Relaxed structures from a DFT study of these cases:
- Cu (Fm-3m)
- pseudomorphic Cu on Ti(0001)

They can include metastable forms and reference structures, such as a clean host or a free molecule. Learned potentials proposed many of the starting structures, and made any amorphous part.

Whole layers (CuTi8, net moment 1.3 μB), relaxed in r2SCAN+rVV10 with the first 2 atoms held:
9
Lattice="2.928 0 0 1.464 2.5357 0 0 0 38.2" pbc="T T F"
Ti 0 0 2
Ti 2.928 1.691 4.313
Ti 0 0 6.679
Ti 2.928 1.69 8.988
Ti 0 0 11.296
Ti 2.928 1.69 13.611
Ti 0 0 15.951
Ti 2.928 1.691 18.192
Cu 0 0 20.158

Whole layers (CuTi8, net moment 1.3 μB), relaxed in r2SCAN+rVV10 with the first 2 atoms held:
9
Lattice="2.928 0 0 1.464 2.5357 0 0 0 38.2" pbc="T T F"
Ti 0 0 2
Ti 2.928 1.691 4.313
Ti 2.928 0.003 6.68
Ti 2.928 1.696 8.988
Ti 2.928 0.006 11.299
Ti 2.928 1.698 13.61
Ti 2.928 0.009 15.96
Ti 2.928 1.699 18.196
Cu 1.464 0.854 20.163

Whole layers (CuTi8, net moment 0.7 μB), relaxed in PBEsol with the first 2 atoms held:
9
Lattice="2.9011 0 0 1.4506 2.5124 0 0 0 37.8489" pbc="T T F"
Ti 0 0 1.982
Ti 2.901 1.675 4.273
Ti 0 0 6.594
Ti 2.901 1.675 8.89
Ti 0 0 11.178
Ti 2.901 1.675 13.476
Ti 0 0 15.786
Ti 2.901 1.675 18.021
Cu 0 0 19.987

Whole layers (CuTi8, net moment 0.6 μB), relaxed in rev-vdW-DF2 with the first 2 atoms held:
9
Lattice="2.9159 0 0 1.458 2.5253 0 0 0 38.0422" pbc="T T F"
Ti 0 0 1.992
Ti 2.916 1.683 4.295
Ti 0 0 6.629
Ti 2.916 1.683 8.938
Ti 0 0 11.238
Ti 2.916 1.683 13.549
Ti 0 0 15.872
Ti 2.916 1.683 18.119
Cu 0 0 20.113

Whole layers (CuTi8, net moment 1.1 μB), relaxed in RPBE with the first 2 atoms held:
9
Lattice="2.9669 0 0 1.4835 2.5694 0 0 0 38.7077" pbc="T T F"
Ti 0 0 2.027
Ti 2.967 1.713 4.37
Ti 0 0 6.748
Ti 2.967 1.713 9.093
Ti 0 0 11.436
Ti 2.967 1.713 13.784
Ti 0 0 16.155
Ti 2.967 1.713 18.431
Cu 0 0 20.459

Whole layers (Cu2Ti8, net moment 1.3 μB), relaxed in r2SCAN+rVV10 with the first 2 atoms held:
10
Lattice="2.928 0 0 1.464 2.5357 0 0 0 38.2" pbc="T T F"
Ti 0 0 2
Ti 2.928 1.691 4.313
Ti 0 0 6.679
Ti 2.928 1.691 8.986
Ti 2.928 0.001 11.303
Ti 2.928 1.691 13.602
Ti 2.928 0.001 15.972
Ti 2.928 1.692 18.208
Cu 2.928 0.001 20.284
Cu 1.464 0.846 22.072

Whole layers (Cu2Ti8, net moment 1.3 μB), relaxed in r2SCAN+rVV10 with the first 2 atoms held:
10
Lattice="2.928 0 0 1.464 2.5357 0 0 0 38.2" pbc="T T F"
Ti 0 0 2
Ti 2.928 1.691 4.313
Ti 2.928 0.001 6.679
Ti 2.928 1.692 8.986
Ti 2.928 0.002 11.302
Ti 2.928 1.692 13.602
Ti 2.928 0.002 15.971
Ti 2.928 1.693 18.206
Cu 2.928 0.002 20.275
Cu 2.928 1.693 22.058

Whole layers (Cu2Ti8, net moment 0.7 μB), relaxed in PBEsol with the first 2 atoms held:
10
Lattice="2.9011 0 0 1.4506 2.5124 0 0 0 37.8489" pbc="T T F"
Ti 0 0 1.982
Ti 2.901 1.675 4.273
Ti 1.451 2.512 6.595
Ti 2.901 1.674 8.892
Ti 1.451 2.512 11.184
Ti 2.902 1.674 13.474
Ti 1.451 2.511 15.808
Ti 2.902 1.674 18.039
Cu 1.451 2.511 20.111
Cu 1.451 0.836 21.915

Whole layers (Cu2Ti8, net moment 0.6 μB), relaxed in rev-vdW-DF2 with the first 2 atoms held:
10
Lattice="2.9159 0 0 1.458 2.5253 0 0 0 38.0422" pbc="T T F"
Ti 0 0 1.992
Ti 2.916 1.683 4.295
Ti 2.916 0.001 6.628
Ti 2.916 1.685 8.938
Ti 2.916 0.002 11.241
Ti 2.916 1.686 13.544
Ti 2.916 0.002 15.89
Ti 2.916 1.686 18.131
Cu 2.916 0.002 20.224
Cu 1.458 0.844 22.073

Whole layers (Cu2Ti8, net moment 1.1 μB), relaxed in RPBE with the first 2 atoms held:
10
Lattice="2.9669 0 0 1.4835 2.5694 0 0 0 38.7077" pbc="T T F"
Ti 0 0 2.027
Ti 2.967 1.713 4.37
Ti 2.967 0.003 6.746
Ti 2.966 1.718 9.091
Ti 2.966 0.007 11.438
Ti 2.966 1.721 13.775
Ti 2.966 0.009 16.176
Ti 2.966 1.723 18.447
Cu 2.965 0.01 20.58
Cu 1.482 0.866 22.473

Whole layers (Cu3Ti8, net moment 1.3 μB), relaxed in r2SCAN+rVV10 with the first 2 atoms held:
11
Lattice="2.928 0 0 1.464 2.5357 0 0 0 38.2" pbc="T T F"
Ti 0 0 2
Ti 2.928 1.691 4.313
Ti 2.928 0.001 6.68
Ti 2.928 1.693 8.985
Ti 2.928 0.003 11.304
Ti 2.928 1.694 13.6
Ti 2.928 0.004 15.964
Ti 2.928 1.695 18.207
Cu 2.928 0.004 20.259
Cu 1.464 0.849 22.09
Cu 2.928 1.695 23.827

Whole layers (Cu3Ti8, net moment 1.3 μB), relaxed in r2SCAN+rVV10 with the first 2 atoms held:
11
Lattice="2.928 0 0 1.464 2.5357 0 0 0 38.2" pbc="T T F"
Ti 0 0 2
Ti 2.928 1.691 4.313
Ti 2.928 0.001 6.68
Ti 2.928 1.691 8.985
Ti 0 0 11.304
Ti 2.928 1.691 13.6
Ti 0 0 15.964
Ti 2.928 1.69 18.208
Cu 1.464 2.535 20.257
Cu 1.464 0.844 22.085
Cu 1.464 2.534 23.824

Whole layers (Cu3Ti8, net moment 0.7 μB), relaxed in PBEsol with the first 2 atoms held:
11
Lattice="2.9011 0 0 1.4506 2.5124 0 0 0 37.8489" pbc="T T F"
Ti 0 0 1.982
Ti 2.901 1.675 4.273
Ti 0 0 6.594
Ti 2.901 1.675 8.888
Ti 0 0 11.183
Ti 2.901 1.675 13.468
Ti 0 0 15.801
Ti 2.901 1.675 18.037
Cu 0 0 20.095
Cu 1.451 0.838 21.946
Cu 2.901 1.675 23.705

Whole layers (Cu3Ti8, net moment 0.6 μB), relaxed in rev-vdW-DF2 with the first 2 atoms held:
11
Lattice="2.9159 0 0 1.458 2.5253 0 0 0 38.0422" pbc="T T F"
Ti 0 0 1.992
Ti 2.916 1.683 4.295
Ti 2.916 0.002 6.629
Ti 2.916 1.686 8.938
Ti 2.916 0.004 11.244
Ti 2.916 1.688 13.542
Ti 2.916 0.005 15.889
Ti 2.916 1.689 18.135
Cu 2.916 0.006 20.216
Cu 1.458 0.847 22.104
Cu 2.916 1.689 23.904

Whole layers (Cu3Ti8, net moment 1.1 μB), relaxed in RPBE with the first 2 atoms held:
11
Lattice="2.9669 0 0 1.4835 2.5694 0 0 0 38.7077" pbc="T T F"
Ti 0 0 2.027
Ti 2.967 1.713 4.37
Ti 1.483 2.568 6.75
Ti 2.966 1.71 9.094
Ti 1.482 2.565 11.446
Ti 2.966 1.708 13.779
Ti 1.482 2.563 16.177
Ti 2.966 1.706 18.453
Cu 1.482 2.563 20.574
Cu 1.482 0.85 22.516
Cu 2.966 1.706 24.354

Whole layers (CuTi8, net moment 3.3 μB), relaxed in r2SCAN+rVV10 with the first 2 atoms held:
9
Lattice="2.928 0 0 1.464 2.5357 0 0 0 38.2" pbc="T T F"
Ti 0 0 2
Ti 2.928 1.691 4.313
Ti 2.928 0.004 6.682
Ti 2.928 1.697 8.99
Ti 2.928 0.01 11.288
Ti 2.928 1.703 13.656
Ti 2.928 0.014 15.885
Cu 2.928 1.706 17.979
Ti 2.928 0.016 19.991

Whole layers (CuTi8, net moment 2.7 μB), relaxed in r2SCAN+rVV10 with the first 2 atoms held:
9
Lattice="2.928 0 0 1.464 2.5357 0 0 0 38.2" pbc="T T F"
Ti 0 0 2
Ti 2.928 1.691 4.313
Ti 1.464 2.534 6.681
Ti 2.928 1.688 8.99
Ti 1.464 2.533 11.286
Ti 2.928 1.686 13.656
Ti 1.464 2.531 15.887
Cu 2.928 1.686 17.982
Ti 1.464 0.84 19.999

Whole layers (CuTi8, net moment 1.3 μB), relaxed in PBEsol with the first 2 atoms held:
9
Lattice="2.9011 0 0 1.4506 2.5124 0 0 0 37.8489" pbc="T T F"
Ti 0 0 1.982
Ti 2.901 1.675 4.273
Ti 0 0 6.597
Ti 2.901 1.675 8.893
Ti 0 0 11.175
Ti 2.901 1.675 13.513
Ti 0 0 15.737
Cu 2.901 1.675 17.831
Ti 1.451 0.837 19.861

Whole layers (CuTi8, net moment 1.2 μB), relaxed in rev-vdW-DF2 with the first 2 atoms held:
9
Lattice="2.9159 0 0 1.458 2.5253 0 0 0 38.0422" pbc="T T F"
Ti 0 0 1.992
Ti 2.916 1.683 4.295
Ti 0 0 6.633
Ti 2.916 1.683 8.94
Ti 0 0 11.234
Ti 2.916 1.683 13.586
Ti 1.458 2.525 15.82
Cu 2.916 1.683 17.935
Ti 1.458 0.841 19.993

Whole layers (CuTi8, net moment 1.9 μB), relaxed in RPBE with the first 2 atoms held:
9
Lattice="2.9669 0 0 1.4835 2.5694 0 0 0 38.7077" pbc="T T F"
Ti 0 0 2.027
Ti 2.967 1.713 4.37
Ti 1.483 2.567 6.751
Ti 2.967 1.708 9.1
Ti 1.483 2.563 11.43
Ti 2.967 1.705 13.834
Ti 1.483 2.561 16.099
Cu 2.967 1.704 18.257
Ti 1.483 0.847 20.346
